Relaxed structures from a DFT study of gaseous SnCl; name: tin monochloride

They can include metastable forms and fragments. An ion may have rearranged or come apart. Learned potentials proposed many of the starting structures.

The cation of SnCl (1 Cl and 1 Sn atoms, charge +1, singlet), relaxed in ωB97X-D3(BJ):
2
pbc="F F F"
Sn 0.128 1.108 -0.135
Cl -0.128 -1.108 0.135

The anion of SnCl (1 Cl and 1 Sn atoms, charge -1, triplet), relaxed in ωB97X-D3(BJ):
2
pbc="F F F"
Sn 0.139 1.24 -0.151
Cl -0.139 -1.24 0.151
